Relaxed point defects in BeO (P63mc)

Each is one defect in a periodic cell, named by the atoms that it adds and removes. Nearby atoms may have rearranged, and its site needn't be the most stable one. Unless it was free, the lattice is the bulk crystal's, which may come from another functional.

N in place of one O atom (Be52NO51, charge +3), relaxed in HSE06:
104
Lattice="6.7265 6.9904 0 -2.6906 9.3205 0 4.0359 2.3301 8.7396" pbc="T T T"
Be 1.359 3.883 0.002
Be 0.015 6.187 0.002
Be 2.705 6.213 0.003
Be 5.383 6.206 0.004
Be 4.047 8.549 0.016
Be 2.726 10.867 0.007
Be 5.38 10.876 0.004
Be 1.37 13.227 0.001
Be -1.104 9.973 1.314
O -1.3 8.428 1.556
O 1.362 8.538 1.645
O 0.119 10.893 1.566
O 1.342 3.845 1.671
O 4.044 3.894 1.658
O 0.022 6.185 1.66
O 2.716 6.214 1.659
O 5.409 6.237 1.672
O 4.084 8.548 1.672
O 2.725 10.868 1.662
O 5.391 10.884 1.667
O 4.022 13.203 1.655
Be 2.72 3.101 2.174
Be 4.037 5.426 2.2
Be 1.388 5.471 2.189
Be 0.041 7.734 2.17
Be 2.694 7.768 2.188
Be 1.398 10.084 2.166
Be 4.046 10.098 2.21
Be 2.688 12.42 2.183
Be 5.358 12.476 2.183
Be 4.041 14.734 2.168
Be 5.26 7.706 2.324
N 7.116 8.088 2.32
Be 6.711 10.494 2.34
O 7.636 8.014 3.449
O 2.687 3.107 3.848
O 1.349 5.429 3.833
O -0.019 7.77 3.824
O 2.647 7.771 3.836
O 1.333 10.099 3.828
O 5.359 12.456 3.84
O 4.027 14.774 3.834
O 4.031 5.433 3.862
O 5.255 7.77 3.921
O 4.02 10.106 3.86
O 6.667 10.176 3.875
O 2.668 12.429 3.864
Be 1.345 3.909 4.411
Be 4.043 3.915 4.377
Be 2.678 6.227 4.378
Be 5.35 6.217 4.413
Be 1.325 8.537 4.38
Be 3.939 8.552 4.418
Be 2.704 10.869 4.373
Be 5.319 10.931 4.415
Be 0.233 11.005 4.432
Be 4.007 13.19 4.369
Be 6.744 13.176 4.373
Be 6.455 8.672 4.47
Be 5.376 15.203 4.474
O 2.686 6.22 6.022
O 5.38 6.219 6.036
O 1.334 8.541 6.018
O 4.014 8.544 6.046
O 9.395 8.537 5.973
O 6.707 8.557 6.02
O 2.682 10.87 6.038
O 5.371 10.881 6.034
O 8.066 10.878 6.029
O 4.037 13.209 6.034
O 6.734 13.208 6.01
O 5.375 15.537 5.993
O 4.046 3.872 6.135
Be 4.028 5.509 6.536
Be 8.05 7.766 6.549
Be 9.351 10.071 6.542
Be 2.745 12.395 6.475
Be 2.677 7.77 6.574
Be 5.36 7.77 6.588
Be 1.332 10.066 6.55
Be 4.048 10.079 6.561
Be 6.718 10.117 6.586
Be 5.411 12.425 6.552
Be 8.075 12.437 6.57
Be 6.743 14.747 6.574
Be 4.021 14.775 6.565
Be 4.028 3.892 8.165
O 4.046 5.442 8.21
O 6.745 5.465 8.191
O 2.69 7.76 8.221
O 5.393 7.754 8.224
O 8.086 7.774 8.192
O 4.064 10.069 8.189
O 6.748 10.094 8.218
O 9.425 10.083 8.198
O 5.425 12.418 8.182
O 8.095 12.42 8.217
O 6.725 14.746 8.207
O 8.051 17.064 8.18
O 2.709 12.421 8.367
Be 2.693 10.706 8.657
Be 5.407 10.861 8.731
Be 4.198 13.287 8.667
Be 8.06 15.507 8.739

N in place of one O atom (Be52NO51, charge +2, atomic moments summing to 0.7 μB), loosely relaxed in HSE06:
104
Lattice="6.7265 6.9904 0 -2.6906 9.3205 0 4.0359 2.3301 8.7396" pbc="T T T"
Be 1.36 3.876 0.012
Be 0.012 6.185 0.007
Be 2.702 6.209 0.006
Be 5.387 6.207 0.01
Be 4.052 8.545 0.019
Be 2.724 10.87 0.002
Be 5.387 10.863 0.02
Be 1.368 13.22 -0.001
Be -1.134 9.982 1.419
O -1.289 8.427 1.561
O 1.375 8.531 1.641
O 0.137 10.888 1.565
O 4.04 13.19 1.649
O 1.348 3.837 1.672
O 4.055 3.893 1.654
O 0.025 6.179 1.657
O 2.71 6.203 1.659
O 5.412 6.24 1.67
O 4.096 8.534 1.676
O 5.421 10.836 1.678
O 2.738 10.865 1.657
Be 2.72 3.102 2.17
Be 1.368 5.434 2.193
Be 4.043 5.431 2.196
Be 0.04 7.728 2.163
Be 2.702 7.757 2.191
Be 1.405 10.081 2.164
Be 4.059 10.09 2.213
Be 2.702 12.42 2.184
Be 5.387 12.43 2.189
Be 4.052 14.742 2.165
Be 5.305 7.712 2.336
Be 6.739 10.228 2.333
N 7.162 8.273 2.384
O 7.742 7.961 3.612
O 2.683 3.127 3.837
O 1.339 5.449 3.838
O -0.032 7.789 3.814
O 2.651 7.776 3.838
O 1.309 10.107 3.819
O 5.356 12.456 3.84
O 4.009 14.766 3.823
O 4.025 5.431 3.858
O 5.27 7.767 3.93
O 4.01 10.108 3.862
O 6.674 10.189 3.923
O 2.67 12.432 3.856
Be 0.074 10.958 4.348
Be 1.331 3.923 4.405
Be 4.033 3.899 4.366
Be 2.673 6.228 4.373
Be 5.348 6.214 4.405
Be 1.316 8.547 4.366
Be 3.955 8.557 4.417
Be 2.677 10.875 4.367
Be 5.328 10.929 4.411
Be 4.016 13.208 4.361
Be 6.721 13.205 4.367
Be 5.342 15.399 4.368
Be 6.535 8.651 4.466
O 2.683 6.223 6.022
O 5.374 6.219 6.035
O 1.329 8.546 6.011
O 4.007 8.546 6.049
O 9.377 8.537 5.957
O 6.696 8.562 6.049
O 2.675 10.875 6.033
O 5.364 10.887 6.041
O 8.064 10.886 6.035
O 4.035 13.213 6.03
O 6.728 13.215 6.011
O 5.366 15.557 5.968
O 4.042 3.874 6.12
Be 2.627 3.078 6.52
Be 4.026 5.5 6.531
Be 1.32 10.079 6.533
Be 2.739 12.401 6.474
Be 5.403 12.43 6.548
Be 4.029 14.78 6.546
Be 6.725 14.76 6.548
Be 2.671 7.772 6.573
Be 5.357 7.773 6.586
Be 8.044 7.773 6.55
Be 4.04 10.085 6.559
Be 6.713 10.119 6.585
Be 8.071 12.441 6.568
Be 4.034 3.883 8.181
O 4.048 5.435 8.205
O 6.747 5.46 8.183
O 5.389 7.75 8.226
O 2.689 7.751 8.224
O 8.087 7.771 8.198
O 4.061 10.069 8.188
O 6.749 10.095 8.224
O 9.424 10.079 8.189
O 5.424 12.419 8.181
O 8.094 12.419 8.218
O 6.724 14.75 8.196
O 8.053 17.067 8.176
O 2.709 12.42 8.358
Be 2.697 10.726 8.673
Be 5.404 10.863 8.731
Be 4.175 13.27 8.674
Be 8.065 15.508 8.737

N in place of one O atom (Be52NO51, charge +1, atomic moments summing to 1.5 μB), loosely relaxed in HSE06:
104
Lattice="6.7265 6.9904 0 -2.6906 9.3205 0 4.0359 2.3301 8.7396" pbc="T T T"
N 6.605 8.477 1.524
O 1.338 3.879 1.649
O -0.001 6.209 1.649
O -1.345 8.545 1.646
O -0.004 10.869 1.648
O 2.697 10.875 1.65
O 5.381 10.875 1.646
O 4.031 13.211 1.65
O 4.029 3.879 1.651
O 2.691 6.214 1.651
O 5.374 6.212 1.659
O 1.342 8.544 1.651
O 4.027 8.541 1.659
Be 2.694 3.107 2.191
Be 4.021 5.421 2.191
Be 1.356 5.462 2.188
Be 0.019 7.743 2.188
Be 2.673 7.764 2.192
Be 1.379 10.092 2.187
Be 4.028 10.096 2.194
Be 2.689 12.429 2.186
Be 5.365 12.459 2.187
Be 4.025 14.755 2.193
Be 5.264 7.704 2.284
Be -1.137 9.971 2.27
Be 6.718 10.335 2.27
O 2.688 3.104 3.835
O 1.342 5.433 3.831
O 4.033 5.433 3.837
O -0.004 7.766 3.832
O 2.685 7.767 3.837
O 8.074 7.764 3.83
O 1.343 10.097 3.831
O 4.036 10.095 3.837
O 6.725 10.1 3.831
O 2.69 12.427 3.834
O 5.381 12.425 3.83
O 4.034 14.758 3.835
O 5.363 7.758 3.872
Be 1.361 3.89 4.385
Be 4.039 3.883 4.368
Be 2.687 6.215 4.371
Be 5.378 6.199 4.389
Be 1.342 8.543 4.376
Be 4.018 8.548 4.394
Be 6.716 8.539 4.377
Be 0.015 10.883 4.385
Be 2.69 10.874 4.369
Be 5.361 10.881 4.388
Be 4.035 13.203 4.368
Be 6.726 13.203 4.375
Be 5.376 15.513 4.389
O 4.038 3.885 6.018
O 2.687 6.219 6.014
O 5.387 6.215 6.022
O 1.343 8.547 6.02
O 4.033 8.546 6.029
O 6.73 8.547 6.015
O 9.417 8.544 6.019
O 2.693 10.87 6.013
O 5.384 10.875 6.022
O 8.072 10.875 6.019
O 4.045 13.207 6.012
O 6.729 13.205 6.019
O 5.383 15.536 6.023
Be 2.689 3.106 6.534
Be 4.036 5.453 6.525
Be 2.708 12.421 6.521
Be 2.687 7.771 6.554
Be 5.383 7.771 6.554
Be 8.073 7.767 6.558
Be 1.348 10.097 6.552
Be 4.037 10.097 6.556
Be 6.728 10.098 6.558
Be 5.387 12.429 6.553
Be 8.073 12.431 6.552
Be 4.039 14.757 6.554
Be 6.729 14.758 6.556
O 6.728 5.435 8.207
O 4.043 5.461 8.171
O 2.689 7.77 8.206
O 5.386 7.77 8.206
O 8.075 7.769 8.208
O 4.039 10.098 8.205
O 6.733 10.098 8.207
O 9.422 10.1 8.195
O 2.717 12.421 8.168
O 5.389 12.427 8.206
O 8.078 12.427 8.206
O 6.728 14.758 8.206
O 8.073 17.093 8.206
Be 4.079 3.906 8.569
Be 5.387 6.22 8.717
Be 4.037 8.545 8.728
Be 6.73 8.546 8.734
Be 9.418 8.544 8.735
Be 2.695 10.872 8.714
Be 5.385 10.874 8.732
Be 8.073 10.876 8.734
Be 4.048 13.203 8.717
Be 6.732 13.207 8.734
Be 9.417 13.21 8.715
Be 5.384 15.534 8.735
Be 8.07 15.538 8.733

N in place of one O atom (Be52NO51, atomic moments summing to 0.7 μB), loosely relaxed in HSE06:
104
Lattice="6.7265 6.9904 0 -2.6906 9.3205 0 4.0359 2.3301 8.7396" pbc="T T T"
Be 1.357 3.889 0.004
Be 2.692 6.213 -0.001
Be 5.38 6.201 0.005
Be -1.339 8.528 0.002
Be 4.029 8.545 0.005
Be 0.017 10.874 0.002
Be 2.696 10.873 0.001
Be 5.376 10.881 0.005
Be 1.349 13.202 -0.001
Be 4.037 13.202 0
O 1.363 3.905 1.645
O 4.038 3.878 1.648
O 0.006 6.21 1.65
O 5.368 6.189 1.646
O -1.329 8.517 1.643
O 1.345 8.54 1.648
O 4.009 8.544 1.646
O 0.031 10.87 1.643
O 2.696 10.875 1.649
O 5.37 10.899 1.645
O 4.035 13.207 1.648
O 2.693 6.215 1.651
N 6.724 8.545 1.773
Be 2.692 3.102 2.182
Be 1.353 5.441 2.184
Be 4.033 5.426 2.184
Be 5.338 7.743 2.181
Be 0.006 7.757 2.183
Be 2.684 7.766 2.183
Be -1.298 10.068 2.167
Be 1.359 10.094 2.183
Be 4.041 10.097 2.182
Be 6.727 10.147 2.179
Be 2.693 12.426 2.183
Be 5.379 12.436 2.183
Be 4.036 14.759 2.182
O 2.692 3.103 3.837
O 1.349 5.437 3.837
O 4.035 5.431 3.838
O 0.003 7.763 3.836
O 2.69 7.765 3.836
O 5.373 7.761 3.845
O 8.079 7.761 3.837
O 1.351 10.094 3.836
O 4.04 10.095 3.835
O 6.728 10.106 3.844
O 2.693 12.426 3.837
O 5.382 12.43 3.836
O 4.036 14.759 3.836
Be 1.348 3.884 4.368
Be 4.037 3.88 4.365
Be 2.691 6.214 4.369
Be 5.381 6.211 4.369
Be 1.347 8.541 4.37
Be 4.034 8.543 4.371
Be 6.727 8.543 4.361
Be 0.003 10.871 4.365
Be 2.695 10.871 4.365
Be 5.382 10.876 4.369
Be 4.039 13.206 4.365
Be 6.73 13.203 4.37
Be 5.384 15.53 4.368
O 4.039 3.881 6.025
O 2.695 6.214 6.023
O 5.383 6.21 6.022
O 1.346 8.543 6.021
O 4.036 8.545 6.021
O 6.729 8.542 6.021
O 9.421 8.543 6.021
O 2.694 10.873 6.019
O 5.383 10.874 6.02
O 8.078 10.873 6.022
O 4.04 13.204 6.019
O 6.731 13.202 6.021
O 5.383 15.53 6.02
Be 2.688 3.101 6.543
Be 4.039 5.442 6.543
Be 6.729 10.095 6.55
Be 2.702 12.422 6.54
Be 2.693 7.769 6.554
Be 5.383 7.767 6.55
Be 8.073 7.764 6.55
Be 1.348 10.094 6.554
Be 4.04 10.095 6.552
Be 5.387 12.425 6.553
Be 8.075 12.426 6.555
Be 4.039 14.756 6.555
Be 6.729 14.755 6.554
O 4.04 5.435 8.212
O 6.73 5.433 8.205
O 2.694 7.768 8.202
O 5.384 7.767 8.201
O 8.072 7.764 8.201
O 4.042 10.094 8.2
O 6.729 10.093 8.2
O 9.422 10.095 8.213
O 2.699 12.422 8.206
O 5.389 12.424 8.201
O 8.077 12.425 8.205
O 6.73 14.755 8.204
O 8.074 17.086 8.204
Be 4.047 3.879 8.612
Be 4.04 8.542 8.739
Be 5.385 10.87 8.738

N in place of one O atom (Be52NO51, charge -1), relaxed in HSE06:
104
Lattice="6.7265 6.9904 0 -2.6906 9.3205 0 4.0359 2.3301 8.7396" pbc="T T T"
Be 1.336 3.879 0.005
Be 0.003 6.213 0
Be 5.379 6.225 0.005
Be 4.048 8.54 0.005
Be -1.346 8.556 0.007
Be -0.01 10.868 0.007
Be 2.694 10.871 0.003
Be 5.393 10.87 0.009
Be 1.341 13.203 0
Be 4.036 13.209 0.003
Be -0.001 1.556 0.058
O 1.363 3.908 1.646
O 4.035 3.878 1.647
O 0.004 6.215 1.65
O 2.69 6.216 1.648
O 5.362 6.189 1.646
O -1.33 8.517 1.648
O 1.344 8.545 1.65
O 4.005 8.544 1.647
O 0.032 10.871 1.646
O 2.699 10.877 1.65
O 5.368 10.905 1.648
O 4.033 13.209 1.649
N 6.73 8.546 1.661
Be 2.679 3.096 2.177
Be 1.348 5.433 2.179
Be 4.036 5.433 2.179
Be -0.002 7.768 2.179
Be 2.691 7.769 2.178
Be 5.421 7.79 2.167
Be -1.383 10.118 2.172
Be 1.349 10.102 2.181
Be 4.053 10.09 2.175
Be 6.727 10.055 2.17
Be 2.691 12.429 2.181
Be 5.38 12.431 2.181
Be 4.033 14.775 2.177
O 2.689 3.103 3.837
O 1.346 5.444 3.836
O 4.03 5.434 3.835
O 0.005 7.764 3.836
O 2.685 7.767 3.835
O 1.355 10.093 3.836
O 4.041 10.095 3.835
O 2.693 12.425 3.835
O 5.382 12.434 3.837
O 4.037 14.76 3.837
O 5.36 7.758 3.859
O 8.092 7.754 3.862
O 6.725 10.121 3.861
Be 6.727 8.544 4.32
Be 1.339 3.885 4.365
Be 4.032 3.882 4.364
Be 2.69 6.216 4.368
Be 5.378 6.22 4.364
Be 1.345 8.543 4.371
Be 4.038 8.539 4.369
Be -0.001 10.867 4.366
Be 2.697 10.87 4.365
Be 5.387 10.876 4.369
Be 4.037 13.21 4.365
Be 6.727 13.206 4.37
Be 5.385 15.539 4.369
O 4.036 3.883 6.011
O 2.69 6.216 6.018
O 5.386 6.212 6.016
O 1.344 8.545 6.024
O 4.033 8.548 6.026
O 6.727 8.546 6.014
O 9.421 8.544 6.018
O 2.689 10.872 6.014
O 5.378 10.876 6.025
O 8.075 10.88 6.017
O 4.038 13.206 6.015
O 6.727 13.203 6.023
O 5.381 15.531 6.025
Be 5.387 7.768 6.546
Be 8.069 7.771 6.547
Be 6.731 10.095 6.548
Be 2.691 3.107 6.558
Be 4.041 5.437 6.556
Be 2.692 7.768 6.556
Be 1.344 10.102 6.558
Be 4.034 10.1 6.556
Be 2.69 12.428 6.556
Be 5.379 12.427 6.557
Be 8.076 12.426 6.558
Be 4.034 14.756 6.558
Be 6.725 14.757 6.555
O 6.726 5.435 8.204
O 4.036 5.457 8.178
O 2.689 7.773 8.202
O 5.383 7.771 8.198
O 8.068 7.762 8.2
O 4.037 10.094 8.203
O 6.724 10.098 8.201
O 9.401 10.087 8.18
O 2.707 12.418 8.179
O 5.387 12.425 8.203
O 8.075 12.43 8.204
O 6.728 14.756 8.204
O 8.072 17.088 8.204
Be 6.727 8.545 8.736
Be 5.382 10.872 8.739
